Relaxed structures: PtTeS on PtSe2

In the stack, the two sheets are strained by up to about 3% to share a cell.

The stack (Pt14S7Se14Te7), relaxed in r2SCAN+rVV10:
42
Lattice="9.8491 0 0 -4.9245 8.5295 0 0 0 22.5472" pbc="T T F"
Se 4.219 0.814 7.015
Se 0.704 2.031 7.019
Se 7.037 3.246 7.016
Se 3.52 4.471 7.018
Se -0.001 5.686 7.019
Se -3.517 6.905 7.019
Se 2.812 8.122 7.018
Pt 9.847 0 8.327
Pt 6.33 1.218 8.326
Pt 2.814 2.44 8.326
Pt -0.703 3.655 8.329
Pt 5.63 4.872 8.326
Pt 2.109 6.091 8.329
Pt -1.406 7.312 8.328
Se 2.108 0.417 9.624
Se 8.431 1.621 9.634
Se 4.927 2.842 9.64
Se 1.405 4.061 9.642
Se -2.104 5.284 9.635
Se 4.227 6.488 9.623
Se 0.704 7.719 9.641
S 5.94 0.985 12.869
S -0.383 2.208 12.878
S 3.124 3.419 12.87
S 6.633 4.635 12.875
S 0.309 5.854 12.869
S 3.821 7.083 12.888
S -2.498 8.282 12.887
Pt 0.311 0.171 14.1
Pt 3.83 1.39 14.097
Pt 7.344 2.607 14.097
Pt 1.015 3.825 14.099
Pt 4.53 5.043 14.099
Pt -1.8 6.261 14.1
Pt 1.715 7.483 14.099
Te 8.048 0.576 15.567
Te 1.719 1.797 15.569
Te 5.236 3.014 15.566
Te -1.095 4.228 15.572
Te 2.42 5.453 15.572
Te 5.938 6.668 15.568
Te -0.397 7.887 15.57
